Relaxed structures from a DFT study of a Si dangling bond (backed by two O and one Si) near the interface of SiO2 on Si(110)

They can include metastable forms and reference structures, such as a clean host or a free molecule. Learned potentials proposed many of the starting structures, and made any amorphous part.

A reaction's end (FH7O73Si152), relaxed in r2SCAN:
233
Lattice="10.8886 0 0 0 11.5491 0 -0.1241 0.8352 31.0585" pbc="T T T"
Si 1.52 4.09 0.538
Si 1.506 0.315 0.609
Si 7.927 2.154 0.631
Si 7.959 6.079 0.642
Si 2.861 6.041 0.681
Si 1.436 7.896 0.662
Si 2.726 9.865 0.699
Si 6.625 0.206 0.837
Si 2.909 2.199 0.771
Si 6.674 4.129 0.848
Si 8.07 9.927 0.803
Si 6.687 8.034 0.851
Si 9.505 2.194 2.433
Si 0.029 4.111 2.434
Si 9.521 6.037 2.447
Si 0.015 0.293 2.487
Si -0.003 7.955 2.544
Si 9.543 9.904 2.617
Si 4.07 6.039 2.696
Si 3.993 9.88 2.689
Si 5.346 0.245 2.766
Si 4.055 2.204 2.791
Si 5.4 4.117 2.781
Si 5.384 7.992 2.77
Si 8.186 2.191 4.447
Si 1.296 0.277 4.501
Si 1.29 4.123 4.471
Si 8.191 6.038 4.453
Si 1.3 7.96 4.525
Si 6.82 0.265 4.575
Si 2.637 2.201 4.617
Si 6.838 4.117 4.594
Si 2.656 6.04 4.555
Si 6.83 7.966 4.593
Si 2.638 9.893 4.576
Si 8.184 9.895 4.553
Si 10.858 0.27 6.45
Si 9.502 2.191 6.414
Si 10.852 4.121 6.421
Si 9.499 6.046 6.423
Si 5.427 0.271 6.476
Si 4.06 2.198 6.49
Si 5.435 4.118 6.485
Si 4.061 6.038 6.456
Si 5.428 7.965 6.486
Si 10.858 7.963 6.466
Si 4.058 9.893 6.465
Si 9.509 9.892 6.486
Si 8.139 2.193 8.349
Si 1.341 4.119 8.348
Si 1.348 0.268 8.372
Si 6.777 0.268 8.399
Si 2.705 2.196 8.404
Si 6.78 4.118 8.406
Si 2.709 6.041 8.382
Si 8.135 6.047 8.354
Si 1.35 7.965 8.382
Si 6.773 7.968 8.416
Si 2.71 9.892 8.4
Si 8.136 9.892 8.397
Si 4.059 2.193 10.326
Si 9.508 2.19 10.269
Si -0.025 4.122 10.271
Si 5.422 4.118 10.327
Si 4.064 6.044 10.311
Si 9.506 6.049 10.271
Si -0.012 7.967 10.31
Si 5.423 7.97 10.347
Si 4.061 9.891 10.337
Si 9.513 9.889 10.306
Si -0.018 11.815 10.297
Si 5.42 11.816 10.321
Si 2.684 2.192 12.233
Si 8.147 2.188 12.196
Si 1.335 4.126 12.198
Si 6.793 4.12 12.238
Si 2.703 6.047 12.227
Si 8.151 6.049 12.2
Si 8.164 9.89 12.233
Si 1.335 11.809 12.233
Si 6.794 11.805 12.229
Si 1.341 7.971 12.251
Si 6.79 7.978 12.273
Si 2.704 9.893 12.268
Si 4.075 2.176 14.126
Si 9.526 2.185 14.098
Si -0.021 4.117 14.118
Si 4.089 6.062 14.133
Si 9.507 6.055 14.116
Si 5.424 11.815 14.144
Si 5.418 4.107 14.154
Si -0.013 7.97 14.187
Si 5.424 7.988 14.209
Si 4.044 9.898 14.221
Si 9.505 9.885 14.169
Si -0.016 11.809 14.165
Si 1.467 4.098 15.945
Si 8.213 2.191 16.028
Si 8.083 6.045 15.983
Si 2.723 6.058 16.03
Si 2.78 2.158 16.071
Si 6.792 4.089 16.06
Si 8.083 9.9 16.052
Si 1.331 11.843 16.108
Si 6.787 11.847 16.055
Si 1.312 7.963 16.151
Si 6.712 7.981 16.193
Si 2.68 9.893 16.177
Si 0.18 4.175 17.841
Si 9.519 5.937 17.798
Si 9.634 2.321 17.928
Si 4.131 2.175 18.018
Si 5.468 4.104 18.02
Si 4.037 5.973 17.97
Si 10.691 7.963 17.993
Si 9.424 9.957 17.952
Si -0.042 11.816 18.044
Si 5.467 11.789 18.002
Si 5.29 7.93 18.162
Si 3.999 9.971 18.167
O 8.603 2.766 19.145
O 8.598 5.524 19.113
H 3.228 2.18 19.208
O 1.025 4.285 19.27
O 3.105 5.922 19.326
O 6.44 11.695 19.331
O 6.382 4.135 19.405
O 8.544 10.074 19.35
O 0.865 11.606 19.404
O 6.098 7.652 19.594
O 3.147 10.3 19.554
Si 7.971 4.151 19.707
Si 1.899 5.298 20.191
Si 0.283 7.916 20.277
Si 7.443 10.831 20.254
Si 1.774 10.657 20.359
O 0.99 6.518 20.729
O 1.079 9.251 20.736
H 9.837 7.946 20.905
Si 6.113 8.17 21.119
O 6.674 9.688 21.105
O 8.332 4.165 21.26
O 8.103 11.874 21.298
O 2.475 4.498 21.461
O 1.948 11.451 21.747
O 4.632 8.209 21.786
O 6.987 7.183 22.092
O 4.943 3.986 22.343
O 3.102 2.091 22.375
Si 3.35 3.683 22.52
Si 8.738 4.607 22.733
Si 7.707 0.839 22.779
O 6.624 2.032 22.752
O 9.209 6.184 22.842
Si 2.085 0.972 22.951
H 10.767 6.938 23.106
F 0.508 7.633 23.195
O 9.98 3.741 23.263
Si 8.072 7.284 23.304
O 0.711 1.699 23.417
Si 6.082 3.422 23.361
Si 4.44 8.337 23.392
O 8.401 8.871 23.457
O 9.034 1.295 23.552
O 7.364 4.398 23.577
O 7.012 11.182 23.569
O 3.213 9.295 23.756
Si 10.219 2.296 23.971
O 4.12 6.864 24.002
O 5.82 8.926 24.028
O 2.939 4.053 24.053
H 0.488 9.186 24.195
Si 7.217 9.73 24.203
O 2.674 11.779 24.266
O 0.79 9.988 24.643
O 5.351 3.264 24.807
Si 2.374 10.256 24.758
O 7.806 6.839 24.854
Si 3.908 3.795 25.339
Si 3.616 6.693 25.538
O 10.129 2.528 25.578
O 2.015 6.93 25.653
O 7.579 9.942 25.762
O 10.278 7.119 25.915
O 9.04 4.862 26.123
O 4.032 5.227 26.092
Si 8.798 6.461 26.089
H 6.652 0.721 26.289
O 3.275 2.679 26.303
O 2.866 10.031 26.292
O 4.374 7.849 26.365
Si 9.458 3.427 26.747
Si 0.802 7.033 26.71
Si 6.758 10.902 26.796
O 5.304 10.273 26.999
Si 4.062 9.273 27.071
O 8.127 2.777 27.415
O 8.127 7.033 27.437
O 1.373 1.303 27.567
Si 2.65 2.275 27.725
O 0.87 5.763 27.687
O 1.006 8.306 27.669
O 10.473 3.582 28.001
O 7.48 10.891 28.242
O 9.868 12.03 28.349
O 2.176 3.625 28.492
O 9.681 9.426 28.502
O 3.733 1.474 28.628
Si 0.794 4.459 28.609
O 3.836 8.877 28.629
O 7.377 4.939 28.71
Si 0.547 12.119 28.745
Si 7.448 3.341 28.776
Si 7.406 6.539 28.788
Si 0.358 9.177 28.843
O 5.924 2.829 28.855
O 5.896 7.124 28.864
O 1.115 10.61 28.918
Si 8.935 10.812 28.887
Si 4.748 7.98 29.63
Si 4.799 2.047 29.698
O 8.299 2.9 30.096
O 8.287 6.975 30.091
O 0.683 1.332 30.171
O 0.555 4.851 30.161
O 0.479 8.499 30.305
O 3.758 6.979 30.434
O 8.859 10.891 30.496
O 5.52 0.882 30.555
O 5.508 8.985 30.641
H 3.543 10.7 30.615
O 4.005 3.031 30.707
H 5.591 5.025 30.775

A reaction's end (FH7O73Si152), relaxed in r2SCAN:
233
Lattice="10.8886 0 0 0 11.5491 0 -0.1241 0.8352 31.0585" pbc="T T T"
Si 1.52 4.094 0.531
Si 1.502 0.313 0.608
Si 7.928 2.154 0.618
Si 7.964 6.077 0.632
Si 2.864 6.042 0.683
Si 1.437 7.896 0.669
Si 2.726 9.865 0.698
Si 6.63 0.205 0.828
Si 2.907 2.198 0.76
Si 6.676 4.129 0.841
Si 8.073 9.923 0.808
Si 6.694 8.03 0.859
Si 9.506 2.194 2.424
Si 0.032 4.11 2.43
Si 9.525 6.036 2.442
Si 0.018 0.294 2.488
Si 0 7.954 2.55
Si 9.548 9.905 2.619
Si 4.074 6.037 2.696
Si 3.997 9.879 2.685
Si 5.349 0.245 2.758
Si 4.056 2.203 2.781
Si 5.404 4.115 2.775
Si 5.387 7.989 2.774
Si 8.19 2.19 4.441
Si 8.195 6.037 4.449
Si 1.301 0.276 4.499
Si 1.294 4.121 4.467
Si 1.305 7.959 4.528
Si 6.823 0.265 4.569
Si 2.643 2.201 4.611
Si 6.842 4.116 4.589
Si 2.66 6.038 4.555
Si 6.835 7.965 4.595
Si 2.643 9.892 4.574
Si 8.187 9.895 4.553
Si -0.025 0.269 6.447
Si 9.507 2.189 6.408
Si 10.857 4.12 6.417
Si 9.504 6.045 6.419
Si 5.433 0.27 6.472
Si 4.066 2.197 6.484
Si 5.441 4.117 6.482
Si 4.066 6.037 6.455
Si -0.025 7.962 6.469
Si 5.433 7.964 6.488
Si 4.064 9.892 6.463
Si 9.515 9.891 6.484
Si 8.146 2.192 8.343
Si 1.346 4.118 8.344
Si 1.354 0.267 8.368
Si 6.784 0.267 8.394
Si 2.71 2.195 8.397
Si 6.788 4.117 8.402
Si 2.714 6.04 8.38
Si 8.143 6.046 8.352
Si 1.355 7.964 8.386
Si 6.78 7.967 8.416
Si 2.716 9.89 8.398
Si 8.143 9.89 8.395
Si 4.067 2.193 10.317
Si 9.515 2.189 10.264
Si -0.017 4.121 10.268
Si 5.428 4.119 10.321
Si 4.071 6.044 10.306
Si 9.514 6.049 10.27
Si -0.003 7.966 10.318
Si 5.431 7.969 10.347
Si 4.068 9.889 10.333
Si 9.521 9.886 10.303
Si -0.011 11.813 10.293
Si 5.426 11.814 10.315
Si 2.693 2.192 12.223
Si 8.149 2.188 12.187
Si 1.347 4.129 12.194
Si 6.8 4.123 12.231
Si 2.715 6.049 12.224
Si 8.158 6.051 12.198
Si 8.169 9.886 12.228
Si 1.345 11.807 12.227
Si 6.8 11.801 12.223
Si 1.35 7.97 12.264
Si 6.794 7.976 12.276
Si 2.715 9.892 12.268
Si 4.092 2.177 14.108
Si 9.541 2.19 14.077
Si -0.016 4.122 14.108
Si 5.428 4.11 14.148
Si 4.091 6.063 14.137
Si 9.512 6.059 14.117
Si 5.437 11.813 14.141
Si -0.002 7.97 14.207
Si 5.434 7.985 14.221
Si 4.053 9.893 14.223
Si 9.513 9.88 14.161
Si -0.013 11.808 14.151
Si 1.461 4.088 15.938
Si 2.783 2.158 16.036
Si 8.249 2.203 16.013
Si 6.809 4.09 16.049
Si 2.704 6.052 16.024
Si 8.092 6.052 15.987
Si 8.099 9.896 16.044
Si 6.835 11.864 16.029
Si 1.345 11.842 16.081
Si 1.295 7.962 16.201
Si 6.717 7.984 16.216
Si 2.678 9.893 16.174
Si 0.19 4.149 17.848
Si 9.523 5.888 17.804
Si 9.656 2.284 17.931
Si 4.026 5.963 17.948
Si 9.434 9.979 17.948
Si 4.125 2.179 17.972
Si 5.466 4.096 17.992
Si 0.004 11.798 18.026
Si 5.51 11.834 17.953
Si 10.65 7.946 18.063
Si 4.048 10.033 18.118
Si 5.233 7.941 18.156
O 8.602 2.662 19.149
O 8.604 5.389 19.09
H 3.235 2.17 19.172
O 1.011 4.291 19.287
O 3.103 5.9 19.311
O 8.546 10.209 19.32
O 6.411 11.76 19.33
O 6.37 4.056 19.381
O 0.899 11.556 19.39
O 3.309 10.515 19.528
O 5.887 7.622 19.645
Si 7.953 4.041 19.708
H 8.235 7.352 19.758
H 8.404 8.07 19.77
Si 1.912 5.285 20.2
Si 7.413 10.886 20.244
Si 0.455 7.954 20.304
Si 1.907 10.698 20.328
O 1.441 9.181 20.617
O 1.043 6.524 20.775
O 6.649 9.699 21.035
Si 6.032 8.207 21.138
F 10.098 8.237 21.25
O 8.264 4.068 21.268
O 8.057 11.899 21.322
O 2.488 4.473 21.455
O 1.956 11.453 21.747
O 4.569 8.315 21.835
O 6.892 7.221 22.119
O 3.101 2.084 22.399
O 4.938 3.982 22.371
Si 3.348 3.675 22.536
Si 8.704 4.586 22.717
Si 7.674 0.832 22.815
O 6.571 2.003 22.811
O 9.126 6.154 22.755
Si 2.07 0.972 22.957
O 9.957 3.728 23.243
Si 8.059 7.27 23.263
O 0.686 1.687 23.401
Si 6.064 3.412 23.401
Si 4.404 8.369 23.443
O 8.368 8.862 23.458
O 9.005 1.289 23.581
O 7.356 4.363 23.607
O 6.994 11.161 23.59
O 3.143 9.276 23.834
Si 10.199 2.296 23.964
O 4.102 6.874 24.016
O 2.916 4.057 24.06
O 5.774 8.95 24.093
Si 7.2 9.711 24.227
O 2.644 11.781 24.281
H 0.306 9.237 24.668
O 0.732 10.096 24.682
O 5.324 3.283 24.846
O 7.81 6.83 24.827
Si 2.332 10.279 24.812
Si 3.872 3.804 25.355
Si 3.58 6.701 25.545
O 10.135 2.538 25.573
O 1.975 6.954 25.625
O 7.587 9.927 25.782
O 10.268 7.165 25.912
O 9.072 4.881 26.127
O 3.973 5.237 26.112
Si 8.792 6.474 26.067
H 6.668 0.711 26.312
O 3.237 2.68 26.308
O 2.827 10.049 26.343
O 4.322 7.852 26.39
Si 9.461 3.435 26.74
Si 0.785 7.024 26.713
Si 6.755 10.887 26.807
O 5.288 10.274 26.981
Si 4.042 9.284 27.091
O 8.119 2.793 27.396
O 8.114 7.036 27.418
O 1.358 1.29 27.578
Si 2.633 2.265 27.734
O 0.862 5.734 27.656
O 1.005 8.282 27.69
O 10.462 3.569 28.01
O 7.461 10.858 28.263
O 9.851 12.012 28.349
O 2.162 3.611 28.513
O 9.675 9.408 28.501
O 3.727 1.467 28.626
Si 0.783 4.45 28.609
O 7.361 4.946 28.702
O 3.838 8.9 28.654
O 5.918 2.826 28.841
Si 7.44 3.347 28.761
Si 7.401 6.545 28.775
Si 0.528 12.107 28.751
O 5.893 7.139 28.86
Si 0.349 9.163 28.857
O 1.1 10.599 28.926
Si 8.924 10.79 28.893
Si 4.75 7.988 29.639
Si 4.798 2.043 29.689
O 8.293 2.905 30.081
O 8.285 6.977 30.078
O 0.662 1.321 30.177
O 0.55 4.87 30.155
O 0.469 8.492 30.32
O 3.76 6.981 30.436
O 5.524 0.88 30.546
O 8.865 10.871 30.501
H 3.542 10.702 30.614
O 4.007 3.027 30.701
O 5.511 8.987 30.654
H 5.591 5.026 30.771

A reaction's end (FH7O73Si152), relaxed in r2SCAN:
233
Lattice="10.8886 0 0 0 11.5491 0 -0.1241 0.8352 31.0585" pbc="T T T"
Si 1.52 4.091 0.535
Si 1.505 0.313 0.609
Si 7.93 2.152 0.619
Si 7.962 6.076 0.644
Si 2.863 6.038 0.686
Si 1.439 7.895 0.669
Si 2.728 9.864 0.699
Si 6.63 0.204 0.827
Si 2.909 2.197 0.763
Si 6.676 4.126 0.846
Si 8.074 9.923 0.808
Si 6.693 8.03 0.862
Si 9.507 2.191 2.425
Si 0.032 4.106 2.433
Si 9.526 6.033 2.447
Si 0.018 0.291 2.488
Si 0 7.952 2.549
Si 9.547 9.902 2.62
Si 4.074 6.035 2.699
Si 3.997 9.877 2.687
Si 5.351 0.242 2.758
Si 4.056 2.2 2.783
Si 5.403 4.112 2.778
Si 5.386 7.988 2.776
Si 8.19 2.186 4.441
Si 1.3 0.273 4.499
Si 1.294 4.117 4.468
Si 8.194 6.033 4.452
Si 1.305 7.956 4.527
Si 6.823 0.261 4.569
Si 2.642 2.196 4.612
Si 6.842 4.112 4.59
Si 2.659 6.035 4.556
Si 6.835 7.962 4.597
Si 2.643 9.889 4.574
Si 8.187 9.891 4.554
Si -0.027 0.264 6.446
Si 9.506 2.185 6.408
Si 10.856 4.115 6.417
Si 9.504 6.04 6.42
Si 5.432 0.265 6.471
Si 4.066 2.192 6.484
Si 5.441 4.112 6.482
Si 4.066 6.032 6.455
Si -0.026 7.958 6.468
Si 5.433 7.959 6.488
Si 4.063 9.887 6.463
Si 9.514 9.886 6.485
Si 8.145 2.186 8.342
Si 1.345 4.112 8.344
Si 1.353 0.261 8.367
Si 6.783 0.261 8.394
Si 2.71 2.189 8.396
Si 6.787 4.112 8.402
Si 2.713 6.034 8.379
Si 8.142 6.04 8.351
Si 1.355 7.958 8.384
Si 6.78 7.961 8.417
Si 2.715 9.884 8.396
Si 8.142 9.884 8.396
Si 4.066 2.185 10.316
Si 9.514 2.182 10.263
Si -0.018 4.114 10.267
Si 5.427 4.111 10.321
Si 4.07 6.037 10.305
Si 9.513 6.041 10.267
Si -0.003 7.959 10.315
Si 5.43 7.962 10.347
Si 4.067 9.882 10.331
Si 9.52 9.879 10.305
Si -0.012 11.806 10.291
Si 5.425 11.807 10.314
Si 2.693 2.183 12.221
Si 8.148 2.179 12.184
Si 1.346 4.12 12.192
Si 6.799 4.114 12.229
Si 2.714 6.04 12.222
Si 8.156 6.042 12.192
Si 8.168 9.877 12.231
Si 1.344 11.798 12.224
Si 6.8 11.792 12.221
Si 1.35 7.961 12.26
Si 6.793 7.967 12.276
Si 2.714 9.883 12.264
Si 4.095 2.166 14.105
Si 9.539 2.179 14.075
Si -0.019 4.111 14.105
Si 5.43 4.1 14.148
Si 9.51 6.05 14.109
Si 4.092 6.053 14.134
Si -0.016 11.797 14.147
Si 5.438 11.801 14.139
Si -0.005 7.959 14.2
Si 5.433 7.975 14.222
Si 4.053 9.882 14.217
Si 9.51 9.869 14.167
Si 1.46 4.072 15.933
Si 2.782 2.144 16.029
Si 8.247 2.19 16.01
Si 6.816 4.081 16.046
Si 2.706 6.035 16.019
Si 8.091 6.05 15.977
Si 6.832 11.85 16.031
Si 8.099 9.883 16.057
Si 1.344 11.83 16.074
Si 1.297 7.947 16.188
Si 6.712 7.975 16.22
Si 2.672 9.88 16.163
Si 0.182 4.142 17.837
Si 9.516 5.881 17.796
Si 9.653 2.27 17.926
Si 4.039 5.939 17.935
Si 5.498 11.814 17.949
Si 4.122 2.165 17.965
Si 5.475 4.072 17.988
Si 9.434 9.965 17.966
Si 0.002 11.789 18.016
Si 10.66 7.934 18.057
Si 4.032 10.015 18.111
Si 5.221 7.928 18.161
O 8.586 5.337 19.04
H 3.232 2.164 19.166
O 8.602 2.623 19.155
O 0.997 4.288 19.281
O 3.123 5.856 19.301
O 8.572 10.229 19.346
O 6.397 11.729 19.326
O 6.364 4.01 19.387
O 0.896 11.572 19.387
O 3.282 10.482 19.522
Si 7.952 4.01 19.696
O 5.828 7.62 19.665
F 8.312 7.685 20.07
Si 1.926 5.258 20.189
Si 0.49 7.939 20.296
Si 1.895 10.715 20.332
Si 7.406 10.875 20.25
H 9.079 7.893 20.59
O 1.384 9.22 20.67
O 1.097 6.518 20.779
O 6.647 9.695 21.058
H 10.213 8.129 21.219
Si 6.001 8.21 21.151
O 8.289 4.067 21.254
O 8.043 11.906 21.316
O 2.48 4.434 21.445
O 1.961 11.486 21.741
O 4.526 8.38 21.829
O 6.755 7.21 22.214
O 3.142 2.08 22.433
O 4.94 4.011 22.366
Si 3.357 3.678 22.54
Si 8.703 4.619 22.695
O 9.069 6.209 22.721
Si 7.679 0.866 22.802
O 6.565 2.026 22.8
Si 2.073 0.993 22.961
O 9.971 3.801 23.252
Si 7.966 7.259 23.301
O 0.697 1.743 23.378
Si 6.066 3.436 23.391
Si 4.368 8.411 23.437
O 9.016 1.355 23.536
O 8.312 8.85 23.452
O 7.359 4.388 23.588
O 7.027 11.2 23.609
O 3.086 9.285 23.844
Si 10.209 2.35 23.945
O 4.096 6.908 24.011
O 2.921 4.077 24.058
O 5.721 9.027 24.101
Si 7.171 9.739 24.227
O 2.604 11.79 24.295
O 0.694 10.116 24.731
O 5.332 3.305 24.839
H 0.26 9.265 24.821
Si 2.299 10.292 24.835
O 7.782 6.821 24.865
Si 3.879 3.823 25.351
Si 3.58 6.719 25.539
O 10.138 2.56 25.559
O 1.971 6.954 25.627
O 7.566 9.926 25.785
O 10.263 7.175 25.912
O 9.073 4.89 26.142
O 3.982 5.256 26.104
Si 8.791 6.48 26.088
H 6.659 0.713 26.316
O 3.247 2.696 26.305
O 4.317 7.868 26.391
O 2.821 10.062 26.357
Si 9.465 3.439 26.741
Si 0.782 7.027 26.714
Si 6.748 10.892 26.817
O 5.282 10.285 27.013
Si 4.035 9.294 27.103
O 8.125 2.794 27.397
O 8.126 7.048 27.441
O 1.365 1.3 27.573
Si 2.639 2.276 27.729
O 0.849 5.742 27.663
O 1.004 8.291 27.683
O 10.469 3.565 28.009
O 7.468 10.869 28.264
O 9.858 12.02 28.35
O 2.168 3.622 28.506
O 9.68 9.416 28.501
O 3.732 1.475 28.621
Si 0.784 4.452 28.611
O 7.366 4.948 28.702
O 3.828 8.893 28.662
Si 0.536 12.115 28.748
O 5.923 2.829 28.843
Si 7.444 3.348 28.762
Si 7.402 6.547 28.788
O 5.893 7.138 28.864
Si 0.354 9.171 28.855
O 1.107 10.605 28.922
Si 8.931 10.799 28.895
Si 4.748 7.984 29.644
Si 4.801 2.046 29.689
O 8.297 2.906 30.082
O 8.285 6.975 30.091
O 0.672 1.327 30.175
O 0.551 4.867 30.158
O 0.475 8.495 30.316
O 3.762 6.974 30.441
O 5.525 0.881 30.544
O 8.87 10.876 30.504
H 3.544 10.702 30.615
O 4.008 3.028 30.701
O 5.51 8.984 30.657
H 5.594 5.025 30.772

A reaction's end (FH7O73Si152), relaxed in r2SCAN:
233
Lattice="10.8886 0 0 0 11.5491 0 -0.1241 0.8352 31.0585" pbc="T T T"
Si 1.523 4.091 0.537
Si 1.508 0.315 0.61
Si 7.931 2.155 0.623
Si 7.965 6.08 0.636
Si 2.867 6.041 0.676
Si 1.441 7.896 0.666
Si 2.729 9.866 0.698
Si 6.631 0.207 0.832
Si 2.912 2.198 0.768
Si 6.678 4.13 0.843
Si 8.074 9.925 0.804
Si 6.692 8.033 0.854
Si 9.508 2.196 2.428
Si 0.033 4.112 2.434
Si 9.525 6.037 2.445
Si 0.018 0.294 2.488
Si 0 7.955 2.546
Si 9.547 9.905 2.616
Si 4.074 6.037 2.693
Si 3.997 9.88 2.687
Si 5.35 0.245 2.761
Si 4.058 2.203 2.787
Si 5.405 4.116 2.777
Si 5.386 7.99 2.771
Si 8.189 2.191 4.444
Si 1.298 0.277 4.5
Si 1.292 4.122 4.471
Si 8.193 6.038 4.451
Si 1.303 7.96 4.525
Si 6.822 0.266 4.572
Si 2.641 2.202 4.614
Si 6.841 4.117 4.591
Si 2.658 6.039 4.552
Si 6.832 7.966 4.593
Si 2.641 9.893 4.574
Si 8.186 9.895 4.551
Si 10.859 0.27 6.448
Si 9.503 2.191 6.412
Si 10.853 4.121 6.42
Si 9.501 6.046 6.421
Si 5.429 0.271 6.474
Si 4.062 2.198 6.488
Si 5.437 4.118 6.483
Si 4.062 6.038 6.454
Si 5.429 7.965 6.485
Si 10.86 7.963 6.465
Si 4.06 9.893 6.464
Si 9.511 9.892 6.484
Si 8.139 2.193 8.346
Si 1.34 4.119 8.348
Si 1.349 0.268 8.37
Si 6.777 0.268 8.398
Si 2.705 2.196 8.401
Si 6.781 4.118 8.404
Si 2.709 6.04 8.379
Si 8.136 6.047 8.352
Si 1.35 7.965 8.382
Si 6.774 7.968 8.415
Si 2.711 9.892 8.398
Si 8.136 9.892 8.393
Si 4.059 2.194 10.323
Si 9.507 2.191 10.268
Si -0.025 4.122 10.271
Si 5.422 4.119 10.324
Si 4.063 6.044 10.308
Si 9.505 6.049 10.271
Si -0.013 7.968 10.309
Si 5.423 7.97 10.345
Si 4.061 9.891 10.335
Si 9.513 9.889 10.301
Si -0.019 11.815 10.294
Si 5.419 11.817 10.32
Si 2.683 2.193 12.229
Si 8.145 2.189 12.193
Si 1.333 4.127 12.198
Si 6.791 4.12 12.235
Si 2.702 6.047 12.224
Si 8.149 6.05 12.2
Si 1.34 7.971 12.25
Si 8.161 9.89 12.226
Si 1.334 11.81 12.231
Si 6.791 11.806 12.229
Si 6.788 7.978 12.271
Si 2.703 9.894 12.266
Si 4.072 2.178 14.122
Si 9.525 2.187 14.095
Si -0.024 4.119 14.119
Si 5.415 4.107 14.15
Si 4.085 6.063 14.131
Si 9.504 6.055 14.118
Si 5.422 11.818 14.146
Si -0.017 7.971 14.185
Si 5.421 7.988 14.208
Si 4.042 9.898 14.22
Si 9.503 9.886 14.159
Si -0.018 11.81 14.161
Si 8.214 2.194 16.026
Si 1.458 4.101 15.95
Si 8.078 6.045 15.986
Si 2.718 6.059 16.027
Si 8.078 9.903 16.036
Si 2.772 2.161 16.063
Si 6.788 4.088 16.056
Si 1.328 11.843 16.104
Si 6.787 11.852 16.057
Si 1.307 7.965 16.15
Si 6.711 7.982 16.192
Si 2.677 9.895 16.176
Si 9.502 5.925 17.811
Si 9.632 2.321 17.932
Si 0.176 4.178 17.853
Si 9.407 9.973 17.939
Si 4.118 2.178 18.008
Si 5.458 4.103 18.011
Si 4.035 5.978 17.963
Si 10.659 7.966 17.976
Si -0.043 11.817 18.04
Si 5.463 11.8 18.003
Si 5.29 7.932 18.163
Si 4.005 9.975 18.16
O 8.591 2.752 19.142
O 8.586 5.504 19.123
H 3.215 2.183 19.198
O 1.017 4.299 19.285
O 3.097 5.932 19.315
O 8.505 10.109 19.313
O 6.367 4.122 19.396
O 0.86 11.593 19.403
O 6.41 11.723 19.35
O 3.155 10.309 19.548
O 6.086 7.65 19.597
Si 7.952 4.132 19.716
Si 1.901 5.312 20.196
Si 0.321 7.926 20.227
Si 7.423 10.845 20.252
Si 1.785 10.66 20.355
O 1.001 6.547 20.728
O 1.108 9.239 20.731
F 9.778 7.999 20.921
Si 6.111 8.173 21.123
O 6.659 9.694 21.094
O 8.284 4.125 21.272
O 8.099 11.872 21.301
O 2.489 4.528 21.466
O 1.953 11.446 21.745
O 4.625 8.218 21.79
O 6.975 7.192 22.1
O 3.081 2.105 22.35
O 4.948 3.974 22.355
Si 3.351 3.69 22.52
Si 8.727 4.584 22.736
Si 7.703 0.819 22.789
O 6.609 2.002 22.768
O 9.187 6.139 22.826
Si 2.09 0.975 22.944
O 9.971 3.699 23.237
H 1.004 7.851 23.15
Si 8.107 7.266 23.276
H 0.476 7.362 23.329
O 0.711 1.67 23.432
Si 6.082 3.397 23.377
Si 4.439 8.337 23.397
O 8.411 8.862 23.452
O 9.03 1.261 23.57
O 7.368 4.354 23.608
O 7.009 11.157 23.57
O 3.189 9.277 23.763
Si 10.213 2.274 23.97
O 4.111 6.862 24.002
O 5.809 8.925 24.043
O 2.935 4.048 24.054
Si 7.223 9.706 24.202
O 2.721 11.787 24.246
H 0.373 9.267 24.511
O 0.789 10.121 24.64
O 5.337 3.242 24.818
O 7.825 6.846 24.841
Si 2.393 10.281 24.76
Si 3.9 3.787 25.341
Si 3.62 6.688 25.541
O 10.13 2.524 25.576
O 2.018 6.933 25.66
O 7.595 9.923 25.761
O 10.293 7.148 25.916
O 9.075 4.876 26.122
O 4.029 5.221 26.092
Si 8.812 6.472 26.074
H 6.686 0.711 26.284
O 3.256 2.679 26.306
O 2.873 10.025 26.291
O 4.379 7.842 26.369
Si 9.465 3.431 26.74
Si 0.808 7.028 26.723
Si 6.775 10.89 26.787
O 5.311 10.276 26.976
Si 4.076 9.272 27.067
O 8.126 2.792 27.404
O 8.139 7.034 27.428
O 1.371 1.298 27.574
Si 2.646 2.272 27.731
O 0.865 5.755 27.691
O 1.022 8.302 27.679
O 10.474 3.572 28.003
O 7.481 10.87 28.241
O 9.865 12.022 28.35
O 2.174 3.62 28.505
O 9.69 9.418 28.498
O 3.735 1.473 28.628
Si 0.789 4.451 28.615
O 3.852 8.887 28.627
O 7.378 4.946 28.71
Si 0.542 12.116 28.75
O 5.926 2.832 28.85
Si 7.449 3.347 28.768
Si 7.416 6.545 28.78
O 5.907 7.134 28.861
Si 0.364 9.173 28.85
O 1.116 10.609 28.925
Si 8.937 10.799 28.887
Si 4.757 7.985 29.629
Si 4.804 2.048 29.694
O 8.301 2.902 30.088
O 8.295 6.98 30.086
O 0.675 1.33 30.176
O 0.549 4.85 30.165
O 0.48 8.496 30.312
O 3.761 6.984 30.428
O 5.527 0.882 30.549
O 8.862 10.877 30.495
O 5.512 8.988 30.645
H 3.546 10.701 30.614
O 4.01 3.03 30.706
H 5.593 5.027 30.772
